Relaxed point defects in GaTi3O12Tl9 (P21)

Each is one defect in a periodic cell, named by the atoms that it adds and removes. Nearby atoms may have rearranged, and its site needn't be the most stable one. Unless it was free, the lattice is the bulk crystal's, which may come from another functional.

O in place of one Tl atom (Ga4O49Ti12Tl35, charge -3), loosely relaxed in r2SCAN:
100
Lattice="7.6966 -10.1423 -0.0284 7.6966 10.1423 -0.0284 -0.092 0 12.8055" pbc="T T T"
Tl 8.479 0.043 0.431
O 4.741 -6.109 0.75
O 4.959 3.922 0.719
O 8.468 -6.448 0.914
O 12.383 -3.421 0.906
O 8.484 3.898 0.873
O 8.594 -3.358 1.031
O 4.884 -3.284 1.028
O 8.555 6.978 1.083
Tl 6.808 -8.357 1.308
O 0.949 0.249 1.33
Tl 10.575 2.514 1.332
Tl 2.576 1.984 1.417
Tl 6.627 2.346 1.475
Tl 6.845 8.7 1.585
Tl 10.607 -2.068 1.821
Tl 2.595 -1.401 1.82
Ti 4.749 5.225 1.94
Ga 8.667 -4.969 2.018
Ti 4.72 -4.815 1.978
Tl 6.707 -2.105 2.007
Ga 8.642 5.376 2.031
O 10.567 -4.834 2.482
O 6.652 -4.74 2.521
O 6.626 5.325 2.494
O 10.555 5.283 2.471
O 8.617 -5.357 3.941
O 4.751 -5.274 4.01
O 4.756 4.759 3.986
O 8.604 5.03 3.962
Ti 6.682 -5.293 4.431
Ti 10.55 -5.333 4.43
Ti 6.669 4.869 4.43
Ti 10.536 4.897 4.439
Tl 8.624 1.66 4.543
Tl 12.456 1.7 4.524
Tl 8.587 -8.487 4.576
Tl 4.74 1.682 4.56
Tl 12.471 -2.312 5.043
Tl 8.575 7.797 5.028
Tl 8.639 -2.353 5.081
Tl 4.758 -2.311 5.082
O 6.653 -6.952 5.224
O 6.768 3.207 5.204
O 10.473 3.245 5.215
O 2.839 3.172 5.282
O 10.545 -3.966 5.608
O 6.731 -3.949 5.633
O 6.619 6.21 5.647
O 10.562 6.251 5.64
O 8.629 1.102 7.027
O 4.717 1.114 7.111
O 12.472 1.13 7.106
O 0.932 1.133 7.214
O 4.782 -1.882 7.513
O 8.582 -1.898 7.502
O 12.528 -1.867 7.487
O 8.559 8.274 7.518
Tl 6.693 -7.399 7.645
Tl 6.677 2.705 7.621
Tl 10.529 2.735 7.602
Tl 2.858 2.754 7.675
Tl 6.68 -3.422 8.141
Tl 10.562 -3.407 8.12
Tl 2.828 -3.371 8.181
Ti 8.616 -0.223 8.248
Tl 6.705 6.736 8.159
Ti 4.746 -0.235 8.306
Ti 12.482 -0.227 8.294
Ti 0.915 -0.237 8.38
O 10.539 -0.287 8.714
O 2.845 -0.308 8.833
O 6.689 -0.197 8.75
O 14.389 -0.188 8.838
O 8.65 0.396 10.144
O 4.76 0.274 10.25
O 12.397 0.251 10.248
O 0.978 0.221 10.343
Ga 6.674 0.202 10.676
Ti 10.522 0.206 10.709
Tl 8.656 -7.183 10.791
Ti 2.887 0.179 10.844
Ga 14.386 0.161 10.793
Tl 8.592 3.095 10.827
Tl 12.398 3.054 10.766
Tl 4.745 3.149 11.018
Tl 12.388 -2.676 11.301
Tl 8.663 -2.919 11.351
Tl 8.727 7.555 11.415
Tl 4.813 -2.698 11.454
O 6.653 -8.297 11.59
O 2.883 1.773 11.723
O 6.764 1.774 11.708
O 10.482 1.767 11.675
O 6.884 -1.274 11.797
O 10.377 -1.133 11.895
O 6.628 8.79 11.877
O 2.979 -1.141 12.037
Tl 6.745 -5.248 12.408
Tl 6.831 5.303 12.371

O in place of one Tl atom (Ga4O49Ti12Tl35, charge -2, atomic moments summing to 0.8 μB), loosely relaxed in r2SCAN:
100
Lattice="7.6966 -10.1423 -0.0284 7.6966 10.1423 -0.0284 -0.092 0 12.8055" pbc="T T T"
Tl 8.45 0.05 0.411
O 4.936 3.926 0.724
O 8.445 -6.472 0.949
O 4.904 -6.253 0.86
O 12.395 -3.396 0.929
O 8.485 3.856 0.869
O 4.826 -3.36 1.035
O 8.568 -3.399 1.016
O 8.582 6.937 1.072
Tl 6.951 -8.349 1.168
Tl 2.727 2.082 1.42
Tl 10.563 2.466 1.352
O 0.925 0.306 1.523
Tl 6.62 2.344 1.496
Tl 6.778 8.569 1.624
Tl 2.581 -1.502 1.685
Tl 10.557 -2.077 1.811
Ti 4.747 5.237 1.944
Ti 4.753 -4.887 2.016
Tl 6.674 -2.116 1.966
Ga 8.661 5.333 2.024
Ga 8.647 -4.976 2.053
O 10.558 -4.882 2.467
O 10.575 5.171 2.458
O 6.638 5.314 2.474
O 6.662 -4.716 2.567
O 4.759 -5.276 4.04
O 8.621 -5.341 3.975
O 4.764 4.831 3.984
O 8.615 5.031 3.956
Ti 10.561 -5.309 4.441
Ti 6.68 4.891 4.423
Ti 10.535 4.87 4.448
Ti 6.689 -5.273 4.479
Tl 8.605 -8.466 4.585
Tl 4.76 1.677 4.596
Tl 8.608 1.653 4.567
Tl 12.474 1.708 4.556
Tl 12.47 -2.291 5.032
Tl 8.597 7.813 5.013
Tl 4.745 -2.316 5.077
Tl 8.624 -2.323 5.077
O 6.756 3.233 5.2
O 10.476 3.223 5.226
O 6.658 -6.931 5.26
O 2.882 3.203 5.292
O 10.543 -3.93 5.604
O 6.643 6.24 5.632
O 10.56 6.234 5.637
O 6.72 -3.919 5.668
O 8.61 1.133 7.049
O 4.722 1.135 7.115
O 12.476 1.142 7.084
O 0.915 1.151 7.194
O 4.764 -1.863 7.498
O 8.593 -1.868 7.495
O 12.506 -1.85 7.477
O 8.561 8.291 7.494
Tl 6.675 2.739 7.627
Tl 10.533 2.742 7.623
Tl 6.69 -7.386 7.665
Tl 2.849 2.763 7.684
Tl 10.56 -3.409 8.097
Tl 6.697 6.74 8.125
Tl 2.817 -3.377 8.155
Tl 6.678 -3.386 8.155
Ti 4.739 -0.224 8.3
Ti 8.611 -0.207 8.256
Ti 12.474 -0.212 8.279
Ti 0.905 -0.221 8.355
O 10.539 -0.233 8.713
O 2.833 -0.27 8.816
O 6.679 -0.193 8.754
O 14.381 -0.186 8.824
O 8.645 0.347 10.173
O 12.408 0.262 10.248
O 4.742 0.24 10.264
O 0.96 0.25 10.32
Tl 8.67 -7.144 10.748
Ga 6.662 0.176 10.677
Ti 10.53 0.212 10.714
Ti 2.861 0.183 10.823
Ga 14.374 0.163 10.771
Tl 8.577 3.079 10.81
Tl 12.393 3.087 10.817
Tl 4.765 3.111 10.984
Tl 8.685 -2.885 11.309
Tl 12.394 -2.669 11.294
Tl 8.658 7.534 11.313
Tl 4.777 -2.7 11.425
O 6.678 -8.294 11.601
O 6.754 1.747 11.707
O 2.86 1.767 11.722
O 10.482 1.777 11.667
O 6.857 -1.306 11.798
O 10.411 -1.128 11.904
O 6.649 8.81 11.885
O 2.889 -1.16 12.004
Tl 6.767 -5.17 12.406
Tl 6.822 5.265 12.377

Ga in place of one O atom (Ga5O47Ti12Tl36, charge +1), loosely relaxed in r2SCAN:
100
Lattice="7.6966 -10.1423 -0.0284 7.6966 10.1423 -0.0284 -0.092 0 12.8055" pbc="T T T"
Tl 0.743 -0.119 0.317
Tl 8.444 0.17 0.372
O 4.923 -6.133 0.764
O 8.542 3.815 0.849
O 8.594 -6.331 0.944
O 4.785 4.01 0.868
O 8.73 -3.384 1.052
O 12.417 -3.321 1.15
O 4.84 -3.224 1.099
O 8.584 6.937 1.053
Tl 6.641 -7.898 1.307
Tl 2.829 2.223 1.341
Tl 6.62 2.434 1.415
Tl 10.611 2.486 1.396
Tl 10.541 -1.891 1.862
Ti 4.793 -4.827 1.997
Tl 6.788 -2.046 1.992
Tl 2.887 -1.925 1.966
Ga 8.671 5.293 1.966
Tl 6.674 8.123 2.102
Ga 8.685 -4.91 2.165
Ti 4.779 5.273 2.166
O 10.607 5.312 2.415
O 6.71 -4.704 2.534
O 10.601 -4.832 2.608
O 6.675 5.45 2.559
O 8.667 4.905 3.89
O 4.789 -5.29 3.954
O 8.639 -5.259 4.064
O 4.826 4.8 4.109
Ti 10.571 4.872 4.424
Ti 6.693 -5.266 4.487
Ti 6.783 4.864 4.503
Tl 8.627 -8.452 4.583
Ti 10.583 -5.317 4.55
Tl 4.826 1.679 4.612
Tl 8.686 1.653 4.571
Tl 12.488 1.664 4.602
Tl 12.509 -2.364 5.091
Tl 4.791 -2.273 5.076
Tl 8.69 -2.344 5.128
Tl 8.636 7.846 5.119
O 6.692 -6.921 5.241
O 6.835 3.202 5.244
O 10.555 3.241 5.221
O 2.855 3.172 5.316
O 10.584 6.245 5.599
O 10.606 -3.963 5.741
O 6.673 -3.911 5.676
O 6.783 6.2 5.709
O 8.646 1.137 7.029
O 0.972 1.168 7.085
O 4.808 1.176 7.079
O 12.564 1.18 7.073
O 4.854 -1.83 7.457
O 8.722 -1.849 7.53
O 12.51 -1.817 7.45
O 8.612 8.31 7.517
Tl 6.726 -7.355 7.648
Tl 10.574 2.784 7.64
Tl 2.902 2.765 7.687
Tl 6.796 2.77 7.651
Tl 2.895 -3.366 8.113
Tl 6.676 -3.427 8.091
Tl 10.65 -3.459 8.176
Ti 4.818 -0.18 8.244
Ti 8.678 -0.189 8.245
Ti 12.548 -0.197 8.237
Tl 6.748 6.768 8.206
Ti 0.973 -0.157 8.287
O 2.908 -0.239 8.749
O 10.615 0.018 8.714
O 6.755 -0.133 8.755
O 14.442 -0.108 8.782
O 4.797 0.391 10.198
O 1.054 0.487 10.192
O 12.479 -0.17 10.301
O 8.71 0.049 10.28
Tl 8.563 -7.122 10.627
Ga 14.465 0.105 10.739
Ga 6.691 0.242 10.655
Ti 10.576 0.209 10.7
Ti 2.925 0.308 10.716
Tl 4.928 3.057 10.788
Tl 8.497 -2.52 10.912
Tl 12.461 3.257 10.883
Tl 8.656 3.45 11.166
Ga 12.352 -2.029 11.263
Tl 8.941 7.268 11.318
O 6.637 -8.316 11.546
Tl 4.765 -2.622 11.454
O 6.879 1.814 11.647
O 10.601 1.753 11.601
O 2.902 1.883 11.647
O 10.661 -1.267 11.864
O 6.747 -1.2 11.857
O 2.789 -1.042 11.914
Tl 10.497 -4.706 12.281
Tl 6.332 5.718 12.254
Tl 6.976 -4.901 12.396

Ga in place of one O atom (Ga5O47Ti12Tl36, charge +3), loosely relaxed in r2SCAN:
100
Lattice="7.6966 -10.1423 -0.0284 7.6966 10.1423 -0.0284 -0.092 0 12.8055" pbc="T T T"
Tl 8.417 -0.021 0.451
Tl 0.863 0.353 0.601
O 8.641 4.176 0.669
O 4.809 4.029 0.751
O 4.744 -6.128 0.91
O 8.395 -6.274 0.954
O 4.76 -3.233 1.024
O 12.421 -3.175 0.996
O 8.514 -3.208 1.06
O 8.622 7.191 1.099
Tl 10.458 2.453 1.273
Tl 6.736 2.555 1.32
Tl 2.854 2.646 1.517
Tl 6.498 -7.746 1.618
Ti 4.768 5.372 1.941
Tl 10.518 -1.954 1.957
Tl 2.974 -1.797 2.015
Ga 8.608 5.496 2.007
Tl 6.552 8.317 2.019
Ti 4.692 -4.751 2.077
Ga 8.629 -4.785 2.067
Tl 6.638 -2.01 2.106
O 10.564 -4.747 2.438
O 6.659 5.562 2.454
O 10.528 5.591 2.523
O 6.595 -4.613 2.557
O 4.775 4.821 3.893
O 8.587 4.872 3.863
O 4.712 -5.289 4.009
O 8.605 -5.159 3.96
Tl 8.596 -8.431 4.436
Ti 10.562 -5.247 4.416
Ti 6.675 4.864 4.406
Ti 6.659 -5.225 4.474
Tl 8.594 1.658 4.516
Ti 10.489 4.868 4.45
Tl 12.426 1.642 4.616
Tl 4.729 1.662 4.582
Tl 8.59 7.753 4.927
Tl 8.612 -2.325 5.084
Tl 12.511 -2.282 5.096
O 6.698 -6.911 5.166
Tl 4.669 -2.316 5.2
O 2.818 3.238 5.195
O 6.69 3.204 5.179
O 10.473 3.206 5.2
O 10.617 -3.919 5.627
O 6.672 6.17 5.634
O 6.633 -3.928 5.719
O 10.477 6.166 5.688
O 0.819 1.085 6.849
O 8.641 1.167 7.023
O 4.56 1.146 7.161
O 12.592 1.165 7.152
O 8.555 8.253 7.296
O 8.593 -1.844 7.499
O 12.643 -1.808 7.518
Tl 6.631 2.804 7.544
Tl 6.76 -7.278 7.553
O 4.554 -1.805 7.631
Tl 2.714 2.837 7.583
Tl 10.566 2.819 7.567
Ti 0.794 -0.246 8.029
Tl 10.59 -3.396 8.09
Tl 6.737 6.637 8.12
Tl 2.695 -3.495 8.184
Tl 6.695 -3.395 8.158
Ti 8.654 -0.171 8.2
Ti 4.781 -0.179 8.326
Ti 12.498 -0.199 8.3
O 10.588 -0.193 8.697
O 6.649 -0.111 8.707
O 14.593 -0.094 8.954
O 2.356 -0.002 9.071
O 8.655 0.387 10.123
O 4.698 0.032 10.339
O 12.448 0.122 10.302
Tl 8.528 2.907 10.478
Ga 6.711 0.176 10.641
Ti 10.526 0.228 10.704
Tl 12.606 2.976 10.715
Ti 2.914 0.073 10.84
Ga 14.25 0.092 10.813
Tl 8.662 -6.908 10.854
Tl 4.672 3.143 10.972
Tl 8.783 -2.894 11.329
Tl 4.921 -2.611 11.316
Tl 12.307 -2.718 11.422
O 6.675 1.791 11.559
O 10.535 1.824 11.572
O 6.97 -8.477 11.665
O 6.923 -1.316 11.715
O 2.547 1.586 11.7
O 2.293 -1.277 11.884
O 10.367 -1.08 11.918
Tl 6.939 5.242 11.852
Tl 10.36 5.245 11.897
O 7.046 8.833 11.918
Ga 8.511 7.568 11.955
Tl 6.713 -4.953 12.451

Ga in place of one O atom (Ga5O47Ti12Tl36, charge +5), loosely relaxed in r2SCAN:
100
Lattice="7.6966 -10.1423 -0.0284 7.6966 10.1423 -0.0284 -0.092 0 12.8055" pbc="T T T"
Tl 8.448 -0.047 0.389
Tl 0.798 1.001 0.517
O 5.13 4.214 0.71
O 8.603 4.105 0.851
O 12.16 4.128 0.853
O 8.457 -6.512 0.959
O 8.511 -3.42 1.004
O 8.642 7.067 0.955
O 4.748 -3.15 1.136
O 12.441 -3.076 1.121
Tl 10.42 2.356 1.334
Tl 6.741 2.414 1.387
Tl 3.176 2.697 1.505
Tl 6.235 -7.583 1.899
Ga 8.689 -4.974 2.021
Tl 10.413 -2.014 1.966
Ti 4.867 5.457 2.002
Ti 4.622 -4.691 2.118
Tl 6.759 -2.087 2.106
Tl 3.006 -1.698 2.11
Ga 8.605 5.442 2.15
Tl 6.513 8.414 2.189
O 10.636 -4.942 2.365
O 6.563 -4.879 2.452
O 10.463 5.736 2.635
O 6.734 5.755 2.595
O 8.628 -5.189 3.912
O 4.821 4.878 3.912
O 4.692 -5.209 4.031
O 8.591 4.747 3.969
Tl 8.632 -8.447 4.354
Ti 6.671 -5.261 4.429
Ti 10.583 -5.281 4.391
Tl 8.587 1.686 4.546
Ti 6.69 4.857 4.508
Ti 10.496 4.857 4.537
Tl 4.783 1.576 4.62
Tl 12.344 1.516 4.678
Tl 8.607 7.719 4.954
O 6.669 -6.955 5.07
Tl 8.618 -2.317 5.095
Tl 12.511 -2.341 5.096
O 2.861 3.203 5.142
Tl 4.688 -2.362 5.178
O 6.627 3.187 5.247
O 10.554 3.185 5.253
O 10.613 -3.947 5.597
O 6.672 -3.955 5.67
O 6.692 6.144 5.744
O 10.471 6.137 5.784
O 0.827 1.074 6.735
O 8.621 1.192 7.02
O 4.581 1.154 7.124
O 12.547 1.161 7.119
O 8.593 8.257 7.261
Tl 6.746 -7.302 7.475
O 8.558 -1.827 7.489
O 12.582 -1.83 7.476
Tl 2.728 2.83 7.523
O 4.591 -1.802 7.569
Tl 6.625 2.814 7.602
Tl 10.551 2.822 7.613
Ti 0.812 -0.231 7.938
Tl 6.696 -3.419 8.11
Tl 10.545 -3.413 8.06
Tl 2.724 -3.467 8.218
Ti 8.623 -0.152 8.188
Tl 6.737 6.696 8.18
Ti 4.776 -0.183 8.282
Ti 12.444 -0.217 8.253
O 10.558 -0.196 8.678
O 6.636 -0.085 8.707
O 14.59 -0.112 8.84
O 2.411 0.025 8.954
O 8.647 0.447 10.111
O 4.688 0.014 10.322
O 12.433 0.113 10.252
Tl 8.545 2.969 10.513
Tl 8.694 -6.843 10.606
Ga 6.718 0.211 10.627
Ti 2.907 0.064 10.73
Ga 14.242 0.088 10.676
Ti 10.509 0.232 10.681
Tl 12.581 2.967 10.694
Tl 4.709 3.1 10.891
Tl 8.726 -2.914 11.241
Tl 4.999 -2.64 11.339
Tl 12.193 -2.784 11.445
O 7.04 -8.487 11.465
O 2.518 1.575 11.571
O 6.635 1.817 11.567
O 10.553 1.811 11.587
O 2.288 -1.383 11.694
O 6.94 -1.29 11.693
O 6.88 8.694 11.682
O 10.314 -1.097 11.874
Tl 6.917 5.256 12.142
Tl 10.361 5.291 12.154
Ga 8.437 8.152 12.354
Tl 6.785 -5.073 12.486

Ga in place of one O atom (Ga5O47Ti12Tl36, charge -1), loosely relaxed in r2SCAN:
100
Lattice="7.6966 -10.1423 -0.0284 7.6966 10.1423 -0.0284 -0.092 0 12.8055" pbc="T T T"
Tl 0.72 -0.332 0.122
Tl 8.548 0.09 0.366
O 4.97 -6.166 0.893
O 4.796 3.867 0.908
O 8.447 -6.349 1.023
O 12.515 -3.38 1.013
O 8.495 3.746 1.021
O 8.604 -3.264 1.077
O 4.721 -3.261 1.158
Tl 6.644 -8.052 1.304
Tl 2.71 2.26 1.301
O 8.733 6.861 1.304
Tl 6.578 2.228 1.44
Tl 10.578 2.44 1.379
Tl 10.605 -2 1.817
Tl 6.716 -2.019 2.011
Ti 4.787 -4.839 2.089
Ga 8.656 -4.842 2.096
Tl 2.899 -1.848 2.066
Ti 4.742 5.224 2.063
Ga 8.695 5.203 2.145
Tl 6.721 7.998 2.109
O 10.582 -4.743 2.543
O 6.668 -4.613 2.615
O 10.614 5.161 2.554
O 6.649 5.414 2.575
O 8.64 -5.215 4.012
O 4.769 4.734 4.028
O 4.799 -5.261 4.093
O 8.628 4.911 4.053
Ti 10.561 -5.267 4.493
Ti 6.721 -5.248 4.524
Tl 12.479 1.702 4.506
Ti 6.695 4.843 4.507
Ti 10.573 4.85 4.521
Tl 8.631 -8.455 4.597
Tl 4.737 1.695 4.588
Tl 8.631 1.654 4.58
Tl 4.785 -2.337 5.138
Tl 8.632 -2.327 5.08
Tl 12.513 -2.278 5.115
O 6.745 -6.933 5.242
Tl 8.599 7.794 5.165
O 2.804 3.226 5.304
O 6.743 3.169 5.254
O 10.538 3.195 5.258
O 6.728 -3.925 5.743
O 10.619 -3.898 5.655
O 6.645 6.179 5.704
O 10.559 6.221 5.703
O 12.3 1.145 6.931
O 4.755 1.136 7.068
O 8.646 1.129 7.051
O 1.01 1.255 7.117
O 4.801 -1.872 7.503
O 8.511 -1.882 7.455
O 12.617 -1.812 7.469
O 8.476 8.377 7.55
Tl 10.514 2.791 7.632
Tl 6.644 -7.374 7.661
Tl 6.698 2.75 7.656
Tl 2.913 2.826 7.662
Tl 10.57 -3.266 8.124
Tl 6.681 -3.413 8.196
Tl 2.802 -3.286 8.218
Ti 8.61 -0.226 8.232
Ti 12.43 -0.125 8.181
Ti 4.762 -0.208 8.257
Ti 0.895 -0.09 8.313
Tl 6.701 6.767 8.274
O 10.525 -0.419 8.69
O 2.851 -0.274 8.741
O 14.347 0.141 8.672
O 6.69 -0.179 8.764
O 12.282 0.723 10.01
O 8.666 0.392 10.134
O 4.748 0.328 10.201
O 0.993 0.482 10.206
Tl 8.692 -7.07 10.595
Ga 14.152 0.433 10.634
Ti 2.879 0.237 10.703
Ga 6.659 0.235 10.66
Ti 10.529 0.227 10.657
Tl 8.604 3.079 10.782
Tl 12.21 3.26 10.836
Tl 4.776 3.11 10.886
Ga 6.605 8.136 11.211
Tl 8.575 -2.813 11.259
Tl 11.742 -3.397 11.371
O 6.626 -8.055 11.54
Tl 4.86 -2.662 11.478
O 10.411 1.73 11.744
O 2.871 1.817 11.657
O 6.755 1.793 11.695
Tl 9.325 6.78 11.653
O 6.843 -1.197 11.838
O 10.521 -1.167 11.775
O 2.818 -1.12 11.881
Tl 6.852 -5.189 12.353
Tl 6.766 5.176 12.41

Ga in place of one O atom (Ga5O47Ti12Tl36, charge -3), loosely relaxed in r2SCAN:
100
Lattice="7.6966 -10.1423 -0.0284 7.6966 10.1423 -0.0284 -0.092 0 12.8055" pbc="T T T"
Tl 0.725 -0.434 0.19
Tl 8.553 0.084 0.411
O 4.971 -6.18 0.881
O 4.65 3.801 0.86
O 8.399 -6.406 1.042
O 8.648 3.589 1.007
O 12.366 -3.428 1.124
O 4.763 -3.282 1.144
O 8.568 -3.324 1.099
Tl 6.621 -8.137 1.232
O 8.655 6.734 1.221
Tl 2.677 2.163 1.337
Tl 6.585 2.292 1.382
Tl 10.673 2.335 1.374
Tl 10.51 -2.079 1.941
Tl 6.697 -2.03 2.008
Ti 4.686 5.123 2.05
Tl 6.614 8.044 1.994
Ti 4.787 -4.861 2.078
Ga 8.615 -4.906 2.122
Tl 2.786 -2.012 2.073
Ga 8.682 5.092 2.073
O 6.621 5.2 2.483
O 10.616 5.206 2.534
O 10.522 -4.831 2.576
O 6.655 -4.647 2.643
O 4.74 4.663 4.016
O 8.62 4.813 3.983
O 4.78 -5.334 4.081
O 8.604 -5.265 4.053
Ti 6.681 4.794 4.436
Ti 6.688 -5.287 4.544
Ti 10.538 -5.314 4.511
Ti 10.55 4.819 4.491
Tl 8.624 -8.468 4.58
Tl 4.75 1.691 4.583
Tl 8.607 1.657 4.552
Tl 12.467 1.669 4.558
Tl 4.76 -2.35 5.133
Tl 8.623 -2.37 5.132
Tl 12.52 -2.264 5.123
Tl 8.526 7.81 5.124
O 10.512 3.164 5.249
O 6.718 -6.971 5.268
O 2.8 3.185 5.332
O 6.735 3.154 5.28
O 6.639 6.203 5.521
O 10.599 -3.939 5.663
O 10.541 6.181 5.668
O 6.678 -3.953 5.752
O 8.633 1.078 7.021
O 12.245 1.239 7.003
O 4.792 1.125 7.067
O 1.091 1.277 7.074
O 4.811 -1.888 7.485
O 8.563 -1.923 7.499
O 12.65 -1.733 7.498
O 8.451 8.43 7.512
Tl 10.429 2.816 7.628
Tl 6.671 -7.343 7.705
Tl 2.96 2.816 7.684
Tl 6.716 2.761 7.683
Tl 10.677 -3.277 8.142
Tl 6.669 -3.411 8.221
Tl 2.737 -3.232 8.17
Ti 8.624 -0.236 8.243
Ti 12.448 -0.069 8.218
Ti 4.784 -0.219 8.254
Ti 0.918 -0.048 8.279
Tl 6.722 6.813 8.487
O 14.376 0.315 8.606
O 10.53 -0.382 8.719
O 2.88 -0.306 8.72
O 6.708 -0.259 8.784
O 8.661 0.503 10.103
O 1.059 0.62 10.134
O 12.328 0.648 10.08
O 4.776 0.416 10.156
Tl 8.749 -7.043 10.633
Ga 14.277 0.406 10.595
Ti 2.915 0.292 10.678
Ga 6.684 0.296 10.66
Ti 10.51 0.31 10.665
Tl 12.279 3.248 10.759
Tl 4.792 3.269 11.026
Tl 8.571 3.276 11.024
Tl 8.591 -2.826 11.229
Ga 6.745 8.176 11.242
O 6.666 -8.067 11.514
Tl 11.758 -3.13 11.452
Tl 4.915 -2.643 11.46
Tl 9.495 6.786 11.456
O 2.905 1.84 11.692
O 10.457 1.832 11.717
O 6.743 1.856 11.695
O 2.866 -1.086 11.812
O 10.403 -1.039 11.834
O 6.882 -1.116 11.865
Tl 6.851 -5.193 12.364
Tl 6.761 5.607 12.383

Ga in place of one O atom (Ga5O47Ti12Tl36, charge +2, atomic moments summing to 0.4 μB), loosely relaxed in r2SCAN:
100
Lattice="7.6966 -10.1423 -0.0284 7.6966 10.1423 -0.0284 -0.092 0 12.8055" pbc="T T T"
Tl 0.654 -0.113 0.248
Tl 8.483 0.142 0.363
O 4.917 -6.147 0.757
O 8.557 3.779 0.846
O 8.619 -6.3 0.926
O 4.741 3.95 0.891
O 8.566 6.89 1.019
O 8.754 -3.369 1.082
O 4.847 -3.232 1.102
O 12.405 -3.366 1.157
Tl 6.676 -7.826 1.347
Tl 2.813 2.234 1.334
Tl 6.63 2.403 1.433
Tl 10.612 2.465 1.402
Tl 2.893 -1.922 1.925
Tl 10.567 -1.888 1.912
Ti 4.79 -4.835 1.995
Tl 6.788 -2.027 1.996
Ga 8.675 5.261 1.96
Tl 6.668 8.084 2.107
Ga 8.696 -4.904 2.182
Ti 4.781 5.226 2.179
O 10.606 5.314 2.407
O 6.713 -4.741 2.52
O 6.678 5.387 2.538
O 10.605 -4.857 2.625
O 4.786 -5.284 3.948
O 8.671 4.914 3.889
O 8.637 -5.229 4.082
O 4.833 4.792 4.12
Ti 10.57 4.873 4.42
Ti 6.689 -5.268 4.488
Tl 12.467 1.672 4.535
Ti 6.792 4.846 4.503
Tl 8.636 -8.484 4.589
Ti 10.582 -5.319 4.566
Tl 8.686 1.622 4.593
Tl 4.83 1.667 4.633
Tl 12.505 -2.382 5.062
Tl 4.786 -2.272 5.089
Tl 8.642 7.829 5.063
O 6.695 -6.931 5.218
Tl 8.675 -2.36 5.154
O 10.547 3.24 5.203
O 2.85 3.164 5.308
O 6.849 3.192 5.253
O 10.583 6.24 5.605
O 6.649 -3.925 5.694
O 6.793 6.196 5.699
O 10.614 -3.968 5.763
O 12.439 1.179 6.965
O 8.638 1.131 7.067
O 1.039 1.183 7.064
O 4.804 1.166 7.112
O 12.528 -1.801 7.416
O 4.822 -1.82 7.496
O 8.587 8.331 7.473
Tl 6.705 -7.358 7.601
O 8.697 -1.85 7.568
Tl 10.556 2.811 7.618
Tl 2.905 2.781 7.682
Tl 6.788 2.771 7.665
Tl 2.88 -3.394 8.091
Tl 6.655 -3.441 8.098
Ti 12.499 -0.167 8.148
Tl 10.675 -3.454 8.171
Ti 0.977 -0.167 8.245
Tl 6.752 6.728 8.151
Ti 4.803 -0.179 8.285
Ti 8.663 -0.194 8.28
O 14.409 0.097 8.601
O 10.623 -0.006 8.737
O 2.871 -0.19 8.785
O 6.739 -0.12 8.81
O 12.566 -0.116 10.275
O 8.736 0.011 10.323
O 0.931 0.19 10.265
O 4.752 0.313 10.278
Ga 14.413 0.445 10.465
Tl 8.654 -6.957 10.648
Ga 6.661 0.212 10.699
Ti 10.609 0.192 10.704
Ti 2.875 0.228 10.752
Tl 4.878 3.012 10.828
Tl 8.525 -2.51 10.86
Tl 12.372 3.418 10.943
Tl 8.646 3.405 11.16
Tl 4.79 -2.631 11.449
Ga 12.584 -1.854 11.429
Tl 9.04 7.137 11.372
O 6.676 -8.162 11.477
O 10.628 1.738 11.589
O 2.769 1.817 11.627
O 6.871 1.789 11.665
O 10.786 -1.276 11.862
O 6.758 -1.241 11.877
O 2.795 -1.089 11.992
Tl 10.546 -4.565 12.33
Tl 6.346 5.68 12.258
Tl 7.01 -4.827 12.429
